Relaxed point defects in Zn5Mg3Pt4O16 (P2/m)

Each is one defect in a periodic cell, named by the atoms that it adds and removes. Nearby atoms may have rearranged, and its site needn't be the most stable one. Unless it was free, the lattice is the bulk crystal's, which may come from another functional.

O in place of one Mg atom (Mg11O65Pt16Zn20, charge -1, atomic moments summing to 0.9 μB), loosely relaxed in r2SCAN:
112
Lattice="-11.806 0 0.0227 -5.8717 6.1288 -8.5216 -5.8717 -6.1288 -8.5216" pbc="T T T"
Mg -14.683 0 -17.002
Zn -23.419 0 -16.913
Pt -19.157 -1.513 -14.874
Pt -13.244 -1.532 -14.869
O -17.813 0.001 -14.877
O -14.588 0 -14.891
Pt -19.157 1.514 -14.876
Pt -13.245 1.533 -14.869
O -20.454 0 -14.802
O -11.911 0 -14.839
Zn -16.209 0.001 -13.631
Zn -10.253 0 -13.634
Mg -17.688 -3.05 -12.758
Mg -11.758 -3.056 -12.759
Mg -8.812 -3.053 -12.77
O -19.163 -1.659 -12.843
O -13.257 -1.68 -12.835
O -19.161 1.66 -12.844
O -13.256 1.679 -12.835
Mg -17.687 3.052 -12.76
Mg -11.757 3.057 -12.76
Mg -8.811 3.054 -12.771
O -16.2 -1.664 -12.662
O -10.286 -1.667 -12.665
O -16.2 1.666 -12.663
O -10.285 1.668 -12.665
Zn -19.165 0 -11.877
Zn -13.254 0 -11.893
O -14.887 -3.068 -10.666
O -11.601 -3.083 -10.662
O -8.912 -3.027 -10.664
O -17.583 3.011 -10.653
O -8.911 3.026 -10.665
O -14.888 3.068 -10.667
O -11.601 3.084 -10.662
Pt -16.277 -4.573 -10.633
Pt -10.215 -4.592 -10.631
O -17.581 -3.012 -10.648
Pt -16.207 -1.525 -10.635
Pt -10.285 -1.528 -10.64
O -17.541 0 -10.637
O -14.848 0 -10.609
O -11.634 0 -10.643
O -8.947 0 -10.603
Pt -16.207 1.525 -10.636
Pt -10.285 1.528 -10.642
Pt -16.278 4.572 -10.633
Pt -10.213 4.591 -10.631
Zn -13.29 -3.073 -9.409
Zn -7.321 -3.076 -9.354
Zn -13.291 3.075 -9.408
Zn -7.319 3.076 -9.354
O -10.266 -4.729 -8.617
O -16.278 -4.645 -8.646
O -16.203 -1.397 -8.608
O -10.299 -1.414 -8.613
O -16.203 1.395 -8.609
O -10.299 1.413 -8.614
O -16.286 4.64 -8.647
O -10.266 4.726 -8.618
Mg -14.738 0 -8.507
Zn -11.795 0 -8.505
Mg -8.843 -0.001 -8.497
Zn -5.891 -0.001 -8.512
O -7.354 -4.727 -8.36
O -13.284 -1.408 -8.395
O -7.381 -1.403 -8.396
O -13.284 1.41 -8.395
O -7.38 1.402 -8.396
O -7.356 4.728 -8.36
O -13.141 -4.604 -8.302
O -13.141 4.606 -8.3
Zn -16.216 -3.063 -7.622
Zn -10.367 -3.08 -7.628
Zn -16.215 3.06 -7.621
Zn -10.366 3.079 -7.627
Pt -13.282 -1.537 -6.366
Pt -7.376 -1.541 -6.373
O -14.625 0 -6.402
O -11.952 0.001 -6.361
O -8.717 0 -6.398
Pt -13.282 1.538 -6.366
Pt -7.376 1.541 -6.373
O -14.628 -3.071 -6.329
O -11.945 -3.066 -6.327
O -8.721 -3.067 -6.343
O -6.028 -3.064 -6.337
O -6.039 0 -6.348
O -14.628 3.071 -6.329
O -11.944 3.066 -6.326
O -8.721 3.067 -6.343
O -6.028 3.063 -6.337
Zn -10.312 0.002 -5.092
Zn -4.373 0.001 -5.124
O -7.356 -1.683 -4.364
O -7.357 1.684 -4.365
O -13.29 -1.672 -4.34
O -13.291 1.671 -4.34
Mg -8.863 -3.047 -4.237
O -10.361 -1.683 -4.166
O -10.362 1.686 -4.165
Mg -8.864 3.048 -4.237
O -4.396 -1.665 -4.146
O -4.397 1.667 -4.147
Zn -7.026 0 -3.535
Zn -13.268 0 -3.38
O -9.231 -0.001 -2.412
O -11.728 0 -2.102
O -5.593 -0.001 -2.133
O -3.003 0 -2.074
O -7.955 -0.008 -1.808
Zn -6.053 0 -0.072

O in place of one Zn atom (Mg12O65Pt16Zn19, charge -2), loosely relaxed in r2SCAN:
112
Lattice="-11.806 0 0.0227 -5.8717 6.1288 -8.5216 -5.8717 -6.1288 -8.5216" pbc="T T T"
Zn -11.735 -0.014 -17.008
O -14.553 -0.015 -14.989
O -11.954 -0.017 -14.962
O -20.443 0.018 -14.949
O -17.834 0.013 -14.935
Pt -13.249 1.495 -14.93
O -19.118 1.928 -13.058
O -19.178 -1.744 -12.969
Zn -17.206 -0.031 -12.993
O -13.25 -1.684 -12.898
Zn -9.084 -0.098 -12.91
O -13.235 1.64 -12.896
Mg -14.734 -3.034 -12.792
Mg -11.752 -3.029 -12.8
Mg -14.707 3.005 -12.787
Mg -11.735 2.977 -12.806
Mg -17.693 -3.069 -12.748
O -16.232 -1.663 -12.602
O -10.242 -1.668 -12.613
O -10.168 1.626 -12.64
O -16.248 1.669 -12.628
O -19.058 0.668 -12.347
Zn -13.236 -0.023 -11.96
O -14.807 -3.117 -10.693
O -11.659 -3.121 -10.7
O -8.961 -3.079 -10.66
O -17.514 3.057 -10.669
O -14.817 3.083 -10.695
O -11.636 3.072 -10.71
O -8.942 3.052 -10.689
O -17.509 -3.068 -10.634
Pt -16.135 -1.551 -10.587
Pt -10.329 -1.559 -10.604
O -17.403 -0.036 -10.566
O -14.794 -0.005 -10.578
O -11.658 -0.009 -10.627
O -9.046 -0.045 -10.573
Pt -16.156 1.524 -10.61
Pt -10.296 1.515 -10.628
Zn -13.231 -3.072 -9.426
Zn -7.334 -3.057 -9.412
Zn -7.326 3.032 -9.427
Zn -13.222 3.058 -9.423
O -10.282 4.693 -8.656
O -16.176 -4.729 -8.631
O -10.292 -4.734 -8.65
O -16.153 -1.421 -8.558
O -10.316 -1.42 -8.574
O -16.164 1.406 -8.577
O -10.31 1.402 -8.591
O -16.182 4.697 -8.636
O -13.269 -4.757 -8.489
Zn -17.686 -0.01 -8.523
Mg -14.724 0.003 -8.489
Zn -11.782 0.002 -8.502
Mg -8.836 -0.013 -8.523
O -13.261 4.726 -8.475
Mg -14.734 6.107 -8.521
Zn -11.762 6.102 -8.536
Mg -8.823 6.112 -8.513
O -7.374 -4.719 -8.44
O -13.268 -1.417 -8.403
O -7.372 -1.42 -8.397
O -13.268 1.422 -8.384
O -7.372 1.398 -8.406
O -7.369 4.691 -8.444
Zn -16.263 -3.089 -7.613
Zn -10.28 -3.089 -7.63
Zn -16.247 3.064 -7.603
Zn -10.307 3.061 -7.615
Pt -13.264 -4.549 -6.489
O -6.019 -3.068 -6.355
O -14.618 -3.025 -6.39
O -11.912 -3.018 -6.402
Pt -7.368 -1.55 -6.373
Pt -13.269 -1.51 -6.383
O -14.621 0.009 -6.39
O -11.929 0.012 -6.355
O -8.715 -0.013 -6.412
O -6.032 -0.011 -6.388
Pt -13.272 1.537 -6.36
Pt -7.372 1.523 -6.381
O -14.622 3.049 -6.365
O -11.923 3.048 -6.361
O -6.02 3.037 -6.356
Pt -13.272 4.58 -6.43
Pt -7.379 4.6 -6.411
O -8.723 -3.062 -6.343
O -8.729 3.032 -6.347
Zn -4.436 0.005 -5.153
Zn -10.289 0.024 -5.138
O -7.355 -1.707 -4.351
O -7.376 1.662 -4.357
Mg -11.719 -2.953 -4.265
Mg -2.986 -2.978 -4.278
O -13.266 -1.638 -4.349
O -13.276 1.641 -4.328
Mg -2.94 3.032 -4.259
O -4.444 -1.66 -4.185
O -10.258 -1.638 -4.165
O -10.324 1.677 -4.158
O -4.42 1.661 -4.178
Zn -7.371 -0.022 -3.416
Zn -13.268 0.002 -3.341
Pt -4.415 -1.545 -2.153
O -5.748 -0.019 -2.17
Pt -10.299 -1.537 -2.132
O -11.651 -0.011 -2.113
O -8.965 -0.007 -2.113
O -3.064 -0.014 -2.108
Pt -10.306 1.522 -2.131
Pt -4.42 1.514 -2.149

O in place of one Pt atom (Mg12O65Pt15Zn20, charge -2, atomic moments summing to 1.8 μB), loosely relaxed in r2SCAN:
112
Lattice="-11.806 0 0.0227 -5.8717 6.1288 -8.5216 -5.8717 -6.1288 -8.5216" pbc="T T T"
Zn -23.532 -0.005 -17.004
O -20.602 -0.23 -14.966
Pt -13.243 -1.53 -14.893
O -17.692 -0.239 -14.933
O -14.575 0.002 -14.927
O -11.911 -0.001 -14.888
Pt -13.239 1.535 -14.891
O -19.151 1.399 -14.117
Zn -16.23 -0.026 -13.675
Zn -10.218 -0.023 -13.688
O -19.144 -1.715 -12.861
O -13.243 -1.67 -12.868
O -13.241 1.676 -12.863
Mg -11.759 -3.067 -12.769
O -19.143 1.61 -12.755
O -16.181 -1.684 -12.671
O -10.281 -1.682 -12.682
O -16.198 1.66 -12.701
O -10.263 1.662 -12.707
Zn -13.239 0 -11.904
Zn -19.145 -0.156 -11.804
Pt -10.267 -4.59 -10.654
O -17.539 -3.063 -10.676
O -8.916 -3.054 -10.694
O -14.87 -3.05 -10.681
O -11.59 -3.041 -10.684
Pt -16.194 -1.535 -10.658
Pt -10.264 -1.525 -10.67
O -11.607 0.007 -10.669
Pt -16.197 1.536 -10.673
Pt -10.268 1.543 -10.68
O -17.558 3.042 -10.719
O -14.85 3.057 -10.694
O -11.618 3.065 -10.691
O -8.913 3.056 -10.723
O -17.535 0.007 -10.642
O -14.849 0.002 -10.626
O -8.919 0.018 -10.621
Zn -7.321 -3.071 -9.388
Zn -13.234 3.069 -9.397
Zn -7.327 3.066 -9.42
Zn -13.229 -3.073 -9.313
O -13.272 -4.802 -8.755
O -10.26 -1.383 -8.656
O -10.271 1.441 -8.654
O -16.217 -4.709 -8.626
O -10.226 -4.673 -8.631
O -16.204 -1.402 -8.642
O -16.196 1.426 -8.647
O -16.198 4.718 -8.641
O -10.287 4.747 -8.644
Mg -14.684 -6.07 -8.455
Mg -8.83 -6.124 -8.511
Mg -14.738 0.004 -8.51
Zn -11.759 0.006 -8.512
Mg -8.821 0.018 -8.514
Zn -5.862 0.001 -8.505
Zn -11.818 -5.976 -8.383
O -7.353 -4.723 -8.393
O -13.268 -1.386 -8.413
O -7.366 -1.408 -8.398
O -13.269 1.408 -8.409
O -7.356 1.419 -8.396
O -13.278 4.683 -8.388
O -7.366 4.713 -8.399
Zn -16.14 -3.06 -7.615
Zn -10.382 -3.026 -7.621
Zn -16.203 3.081 -7.619
Zn -10.355 3.106 -7.643
O -6.033 -3.059 -6.352
Pt -13.271 -1.54 -6.388
Pt -7.368 -1.526 -6.366
O -14.648 0.018 -6.422
O -11.906 0.022 -6.395
O -8.711 0.01 -6.414
O -6.034 0.011 -6.375
Pt -13.275 1.52 -6.378
Pt -7.371 1.537 -6.369
Pt -13.278 4.561 -6.378
O -8.698 -3.058 -6.344
O -14.738 -2.857 -6.313
O -11.792 -2.841 -6.328
O -14.652 3.023 -6.335
O -11.9 3.023 -6.346
O -8.717 3.066 -6.347
O -6.027 3.065 -6.349
Zn -10.325 -0.003 -5.14
Zn -4.391 -0.003 -5.147
Mg -11.75 -3.025 -4.355
O -13.27 -1.695 -4.352
O -13.273 1.642 -4.35
Mg -8.84 -3.058 -4.259
Mg -5.888 -3.056 -4.262
Mg -14.786 -3.019 -4.336
O -7.369 -1.648 -4.335
O -7.371 1.67 -4.343
Mg -14.751 3.04 -4.258
Mg -11.784 3.04 -4.268
O -10.292 -1.655 -4.153
O -4.433 -1.65 -4.152
O -10.306 1.658 -4.152
O -4.417 1.659 -4.159
Mg -8.843 3.059 -4.245
Zn -13.272 -0.027 -3.387
Zn -7.36 0.027 -3.304
Pt -10.329 -1.541 -2.138
Pt -4.401 -1.525 -2.136
O -11.662 -0.009 -2.128
O -9.012 -0.025 -2.101
O -5.706 -0.006 -2.132
O -3.051 -0.001 -2.102
Pt -10.321 1.53 -2.126

O in place of one Pt atom (Mg12O65Pt15Zn20, charge -4), loosely relaxed in r2SCAN:
112
Lattice="-11.806 0 0.0227 -5.8717 6.1288 -8.5216 -5.8717 -6.1288 -8.5216" pbc="T T T"
O -20.63 -0.254 -14.999
O -17.655 -0.272 -14.955
O -14.572 -0.001 -14.954
O -11.912 -0.002 -14.915
Zn -16.282 -0.028 -13.682
Zn -10.15 -0.021 -13.704
O -19.13 1.538 -13.269
O -19.143 -1.73 -12.851
O -13.241 -1.676 -12.906
O -13.239 1.676 -12.894
Mg -20.577 2.968 -12.879
Mg -17.696 2.968 -12.896
O -16.165 -1.7 -12.685
O -10.295 -1.693 -12.699
O -16.157 1.638 -12.692
O -10.301 1.639 -12.696
Zn -19.145 -0.088 -11.931
Zn -13.236 -0.004 -11.945
O -19.154 1.826 -11.741
O -17.531 -3.062 -10.691
O -14.836 -3.072 -10.71
O -11.626 -3.066 -10.723
O -8.927 -3.056 -10.71
Pt -16.164 -1.54 -10.672
Pt -10.296 -1.536 -10.685
O -17.474 -0.018 -10.669
O -11.638 -0.008 -10.682
Pt -16.16 1.536 -10.669
Pt -10.307 1.546 -10.671
O -17.44 3.104 -10.657
O -14.806 3.068 -10.705
O -11.665 3.073 -10.701
O -14.816 -0.01 -10.637
O -8.987 -0.01 -10.641
O -9.031 3.113 -10.646
Zn -7.326 3.052 -9.531
Zn -7.327 -3.069 -9.421
Zn -13.234 3.074 -9.388
Zn -13.222 -3.076 -9.323
O -13.262 -4.791 -8.752
O -10.226 -4.661 -8.654
O -16.202 -1.39 -8.66
O -10.275 -1.38 -8.672
O -16.168 4.746 -8.657
O -16.212 -4.691 -8.647
Mg -8.832 0.023 -8.554
O -16.176 1.439 -8.639
O -10.295 1.448 -8.64
O -10.327 4.771 -8.648
Zn -17.675 0.016 -8.543
Mg -14.736 -0.001 -8.507
Zn -11.766 -0.001 -8.505
O -7.361 1.421 -8.45
Zn -17.65 6.122 -8.503
Mg -14.672 -6.051 -8.423
O -7.355 -4.728 -8.428
O -13.271 -1.387 -8.428
O -7.371 -1.405 -8.433
O -13.271 1.407 -8.406
O -13.279 4.68 -8.387
O -7.367 4.703 -8.446
Zn -11.818 -5.955 -8.342
Zn -16.107 -3.043 -7.625
Zn -10.421 -3.022 -7.635
Zn -16.175 3.114 -7.635
Zn -10.377 3.131 -7.645
Pt -7.366 -4.591 -6.402
O -8.703 -3.059 -6.377
O -6.031 -3.059 -6.38
Pt -13.273 -1.55 -6.391
Pt -7.368 -1.532 -6.403
O -14.661 0.017 -6.428
O -11.898 0.02 -6.397
O -8.711 0.007 -6.448
O -6.032 0.008 -6.414
Pt -13.277 1.514 -6.376
Pt -7.369 1.54 -6.419
O -8.719 3.063 -6.383
O -6.018 3.063 -6.388
Pt -13.275 4.569 -6.379
Pt -7.369 4.592 -6.412
O -14.769 -2.841 -6.319
O -11.77 -2.833 -6.336
O -14.662 3.013 -6.328
O -11.891 3.008 -6.334
Zn -4.384 -0.052 -5.159
Zn -10.336 -0.046 -5.153
O -13.269 -1.703 -4.36
O -7.366 -1.651 -4.372
O -7.368 1.665 -4.396
Mg -8.848 -3.061 -4.287
Mg -5.874 -3.061 -4.289
O -13.275 1.633 -4.342
Mg -14.758 3.038 -4.265
Mg -11.779 3.036 -4.273
Mg -8.84 3.048 -4.277
Mg -5.886 3.052 -4.285
O -10.31 -1.692 -4.161
O -4.407 -1.691 -4.156
O -10.298 1.638 -4.178
O -4.424 1.637 -4.189
Zn -13.278 -0.053 -3.394
Zn -7.363 0.026 -3.348
O -5.75 0.034 -2.167
Pt -4.417 1.54 -2.153
Pt -10.276 -1.518 -2.146
Pt -4.456 -1.512 -2.138
O -11.645 -0.009 -2.145
O -8.965 0.02 -2.124
O -3.073 -0.005 -2.115
Pt -10.301 1.531 -2.144
Mg -2.969 0 -0.011

O in place of one Pt atom (Mg12O65Pt15Zn20, charge -1, atomic moments summing to 2.7 μB), loosely relaxed in r2SCAN:
112
Lattice="-11.806 0 0.0227 -5.8717 6.1288 -8.5216 -5.8717 -6.1288 -8.5216" pbc="T T T"
Zn -11.734 -0.004 -17.031
O -20.597 -0.251 -14.96
Pt -13.245 -1.53 -14.899
O -17.703 -0.254 -14.925
O -14.581 0.003 -14.931
O -11.911 0 -14.893
Pt -13.24 1.534 -14.895
O -19.155 1.41 -14.125
Zn -16.215 -0.02 -13.662
Zn -10.233 -0.02 -13.678
O -19.144 -1.71 -12.865
O -13.244 -1.671 -12.873
O -13.239 1.67 -12.868
O -19.139 1.607 -12.767
O -16.181 -1.683 -12.674
O -10.28 -1.681 -12.683
O -16.201 1.665 -12.699
O -10.256 1.665 -12.711
Zn -13.238 -0.004 -11.907
Zn -19.145 -0.158 -11.79
Pt -10.278 -4.588 -10.654
O -17.534 -3.065 -10.675
O -14.855 -3.059 -10.68
O -8.924 -3.059 -10.69
O -11.604 -3.044 -10.687
Pt -16.186 -1.537 -10.657
Pt -10.27 -1.529 -10.668
O -11.607 0.008 -10.669
Pt -16.189 1.537 -10.669
Pt -10.27 1.545 -10.68
O -17.545 3.052 -10.712
O -14.842 3.06 -10.688
O -11.621 3.066 -10.692
O -8.918 3.064 -10.72
O -17.523 0.002 -10.646
O -14.844 0.002 -10.623
O -8.926 0.013 -10.622
Zn -7.32 -3.068 -9.393
Zn -13.226 3.066 -9.4
Zn -7.323 3.066 -9.42
Zn -13.221 -3.074 -9.34
O -13.257 -4.793 -8.68
O -10.269 -1.384 -8.651
O -10.275 1.443 -8.654
O -16.201 -4.712 -8.622
O -10.261 -4.679 -8.626
O -16.197 -1.403 -8.64
O -16.19 1.425 -8.643
O -16.198 4.721 -8.638
O -10.318 4.764 -8.643
Mg -14.695 -6.081 -8.452
Mg -8.833 -6.118 -8.515
Zn -17.667 0 -8.485
Mg -14.733 0.004 -8.511
Zn -11.762 0.008 -8.517
Mg -8.821 0.018 -8.516
Zn -11.809 -6.011 -8.402
O -7.356 -4.723 -8.4
O -13.268 -1.4 -8.406
O -7.366 -1.406 -8.406
O -13.267 1.411 -8.401
O -7.354 1.417 -8.404
O -13.273 4.695 -8.383
O -7.372 4.719 -8.406
Zn -16.152 -3.057 -7.616
Zn -10.366 -3.023 -7.62
Zn -16.209 3.077 -7.618
Zn -10.352 3.104 -7.644
O -6.029 -3.063 -6.359
Pt -13.271 -1.546 -6.385
Pt -7.368 -1.53 -6.375
O -14.632 0.007 -6.413
O -11.918 0.012 -6.388
O -8.712 0.007 -6.417
O -6.035 0.008 -6.379
Pt -13.274 1.523 -6.373
Pt -7.372 1.538 -6.377
O -8.72 3.067 -6.356
O -6.026 3.067 -6.356
Pt -13.28 4.566 -6.373
O -8.704 -3.061 -6.35
O -14.733 -2.835 -6.312
O -11.806 -2.83 -6.33
O -14.641 3.031 -6.331
O -11.91 3.034 -6.347
Zn -10.317 0.001 -5.138
Zn -4.398 0 -5.147
O -7.371 1.67 -4.352
Mg -8.834 -3.063 -4.259
Mg -5.889 -3.062 -4.266
Mg -14.788 -3.013 -4.319
Mg -11.744 -3.018 -4.333
O -13.268 -1.696 -4.35
O -7.368 -1.661 -4.347
O -13.273 1.643 -4.347
Mg -11.785 3.04 -4.261
Mg -2.946 3.039 -4.272
Mg -8.842 3.059 -4.253
Mg -5.889 3.063 -4.255
O -10.284 -1.653 -4.152
O -4.433 -1.649 -4.153
O -10.307 1.66 -4.151
O -4.417 1.66 -4.158
Zn -13.273 -0.024 -3.379
Zn -7.365 0.012 -3.35
Pt -10.317 -1.536 -2.136
Pt -4.409 -1.523 -2.138
O -11.653 -0.007 -2.127
O -8.992 -0.015 -2.096
O -5.724 -0.003 -2.134
O -3.063 0.003 -2.103
Pt -10.313 1.53 -2.126

O in place of one Pt atom (Mg12O65Pt15Zn20, charge -3, atomic moments summing to 0.9 μB), loosely relaxed in r2SCAN:
112
Lattice="-11.806 0 0.0227 -5.8717 6.1288 -8.5216 -5.8717 -6.1288 -8.5216" pbc="T T T"
O -20.626 -0.26 -15
O -17.673 -0.263 -14.953
O -14.573 -0.002 -14.937
O -11.912 -0.002 -14.898
Zn -16.27 -0.033 -13.68
Zn -10.164 -0.023 -13.699
O -19.146 1.56 -13.572
O -19.145 -1.709 -12.859
O -13.242 -1.678 -12.884
O -13.241 1.673 -12.878
O -16.176 -1.697 -12.678
O -10.287 -1.689 -12.691
O -16.178 1.637 -12.696
O -10.284 1.641 -12.699
O -19.14 1.761 -12.082
Zn -13.236 -0.005 -11.926
Zn -19.148 -0.13 -11.837
O -17.539 -3.065 -10.685
O -14.851 -3.065 -10.699
O -11.606 -3.057 -10.709
O -8.92 -3.058 -10.704
Pt -16.179 -1.544 -10.664
Pt -10.28 -1.535 -10.676
O -11.618 -0.001 -10.679
Pt -16.185 1.538 -10.668
Pt -10.28 1.544 -10.67
O -17.499 3.078 -10.667
O -14.831 3.06 -10.701
O -11.637 3.065 -10.695
O -8.969 3.088 -10.668
O -17.501 -0.015 -10.644
O -14.836 -0.005 -10.636
O -8.954 -0.005 -10.614
Zn -7.323 3.063 -9.463
Zn -7.327 -3.071 -9.404
Zn -13.233 3.074 -9.398
Zn -13.22 -3.073 -9.33
O -13.265 -4.796 -8.774
O -16.201 -1.391 -8.653
O -10.268 -1.379 -8.665
O -16.182 4.737 -8.655
O -16.215 -4.698 -8.639
O -10.226 -4.672 -8.646
O -16.186 1.438 -8.64
O -10.282 1.446 -8.641
O -10.308 4.76 -8.646
Zn -17.669 0.01 -8.507
Mg -14.737 0.009 -8.519
Zn -11.762 0.009 -8.519
Mg -8.827 0.02 -8.524
Zn -17.655 6.124 -8.491
Mg -14.678 -6.059 -8.447
Zn -11.819 -5.965 -8.367
O -7.355 -4.726 -8.411
O -13.269 -1.378 -8.442
O -7.368 -1.408 -8.413
O -13.269 1.413 -8.411
O -7.358 1.418 -8.422
O -13.276 4.683 -8.392
O -7.365 4.711 -8.418
Zn -16.139 -3.048 -7.634
Zn -10.392 -3.028 -7.647
Zn -16.19 3.106 -7.632
Zn -10.363 3.12 -7.642
Pt -7.367 -4.593 -6.385
O -8.705 -3.061 -6.364
O -6.029 -3.062 -6.366
O -11.771 -2.79 -6.36
Pt -13.273 -1.536 -6.409
Pt -7.368 -1.534 -6.381
O -14.651 0.025 -6.433
O -11.908 0.027 -6.403
O -8.71 0.004 -6.424
O -6.031 0.004 -6.39
Pt -13.276 1.531 -6.382
Pt -7.368 1.537 -6.391
O -8.717 3.062 -6.364
O -6.02 3.062 -6.368
Pt -13.278 4.577 -6.386
Pt -7.369 4.593 -6.39
O -14.765 -2.801 -6.344
O -14.657 3.026 -6.336
O -11.895 3.024 -6.341
Zn -10.34 -0.04 -5.144
Zn -4.38 -0.041 -5.149
Mg -14.732 -3.127 -4.376
Mg -11.808 -3.139 -4.4
O -13.271 -1.694 -4.383
O -7.37 -1.657 -4.351
O -7.368 1.665 -4.368
Mg -8.851 -3.066 -4.275
Mg -5.879 -3.065 -4.273
O -13.275 1.641 -4.35
Mg -14.754 3.042 -4.265
Mg -11.783 3.039 -4.272
Mg -8.843 3.048 -4.261
Mg -5.885 3.053 -4.268
O -10.321 -1.693 -4.163
O -4.405 -1.688 -4.157
O -10.307 1.639 -4.171
O -4.416 1.641 -4.18
Zn -13.274 -0.045 -3.401
Zn -7.361 0.021 -3.329
O -5.725 0.008 -2.157
Pt -10.308 -1.535 -2.145
Pt -4.423 -1.524 -2.136
O -11.656 -0.01 -2.143
O -8.991 -0.005 -2.121
O -3.059 -0.006 -2.113
Pt -10.311 1.53 -2.138
Pt -4.407 1.536 -2.145
Mg -2.962 0 0.001

Mg in place of one O atom (Mg13O63Pt16Zn20, charge +2), loosely relaxed in r2SCAN:
112
Lattice="-11.806 0 0.0227 -5.8717 6.1288 -8.5216 -5.8717 -6.1288 -8.5216" pbc="T T T"
O -20.575 0.004 -14.967
Pt -19.149 -1.374 -14.935
O -14.658 -0.057 -14.904
O -11.928 -0.008 -14.903
Pt -19.189 1.434 -14.919
Mg -16.482 -1.197 -14.817
Zn -10.29 -0.005 -13.65
O -13.272 -1.656 -12.886
O -19.149 -1.623 -12.911
Zn -15.209 0.178 -12.932
O -19.182 1.64 -12.896
O -13.343 1.593 -12.87
Mg -17.712 -3.057 -12.767
O -16.158 -1.578 -12.828
Mg -8.825 3.047 -12.791
O -10.305 -1.665 -12.681
O -10.329 1.665 -12.683
Mg -11.795 3.052 -12.741
O -16.207 1.739 -12.632
Zn -19.128 0.01 -11.894
Zn -12.916 -0.043 -11.9
O -11.626 -3.073 -10.678
O -8.925 -3.101 -10.702
O -17.551 -3.028 -10.699
O -14.865 -3.046 -10.712
Pt -16.204 -1.512 -10.692
O -14.848 0.026 -10.718
Pt -10.253 1.502 -10.662
O -17.561 3.079 -10.66
O -14.868 3.102 -10.658
O -8.948 3.057 -10.659
Pt -10.246 -1.574 -10.648
O -17.529 0.023 -10.644
O -11.554 -0.037 -10.599
O -8.912 -0.031 -10.631
Pt -16.213 1.577 -10.617
O -11.627 3.028 -10.64
Pt -10.304 4.579 -10.603
Zn -7.331 -3.063 -9.415
Zn -13.257 -3.045 -9.413
Zn -7.311 3.048 -9.397
Zn -13.269 3.08 -9.373
O -16.255 -4.699 -8.653
O -16.168 -1.413 -8.699
O -10.248 1.277 -8.666
Zn -11.932 -6.046 -8.621
O -10.346 -4.776 -8.615
O -10.246 -1.478 -8.626
O -16.181 1.404 -8.6
O -16.238 4.716 -8.631
Zn -11.756 -0.072 -8.466
Mg -8.778 -0.076 -8.524
Zn -17.664 0.005 -8.493
Mg -14.702 0.022 -8.527
O -13.319 4.783 -8.455
O -13.374 -4.702 -8.44
O -7.393 -4.711 -8.401
O -13.273 -1.406 -8.407
O -7.31 -1.434 -8.386
O -13.226 1.418 -8.408
O -7.367 1.398 -8.398
O -10.335 4.72 -8.428
O -7.4 4.712 -8.41
Zn -10.234 2.885 -7.795
Zn -16.211 -3.057 -7.648
Zn -10.367 -3.108 -7.607
Zn -16.197 3.068 -7.616
Pt -7.394 -4.603 -6.393
O -11.97 -3.12 -6.365
Pt -13.272 -1.542 -6.375
Pt -7.364 -1.547 -6.365
O -14.573 0.036 -6.397
O -11.921 0.004 -6.369
O -8.695 -0.013 -6.404
O -6.023 -0.011 -6.356
Pt -7.362 1.515 -6.377
Pt -13.244 1.566 -6.384
O -14.605 3.049 -6.368
O -8.74 3.064 -6.37
O -6.026 3.066 -6.362
O -11.875 3.191 -6.381
Pt -7.363 4.576 -6.4
O -8.723 -3.07 -6.344
O -6.046 -3.108 -6.341
O -14.643 -3.019 -6.349
Zn -10.322 0.021 -5.126
Zn -4.378 -0.002 -5.103
O -13.304 -1.677 -4.351
O -13.281 1.685 -4.357
O -7.365 1.663 -4.351
Mg -11.834 -3.074 -4.278
O -7.374 -1.685 -4.337
Mg -5.886 3.045 -4.256
Mg -14.748 3.084 -4.283
Mg -8.882 -2.984 -4.24
O -10.362 -1.638 -4.163
O -10.34 1.709 -4.183
O -4.403 1.669 -4.155
Mg -8.834 3.022 -4.249
O -4.428 -1.668 -4.079
Zn -13.294 0.003 -3.415
Zn -7.4 -0.005 -3.392
Pt -10.35 1.555 -2.156
Pt -10.358 -1.511 -2.139
O -11.691 0.025 -2.147
O -9.02 0.02 -2.131
O -5.762 -0.012 -2.147
O -3.088 -0.02 -2.102
Pt -4.42 1.518 -2.141
Mg -8.941 0.016 -0.037
Mg -2.953 0.015 -0.046
Zn -0.033 -0.001 -0.024
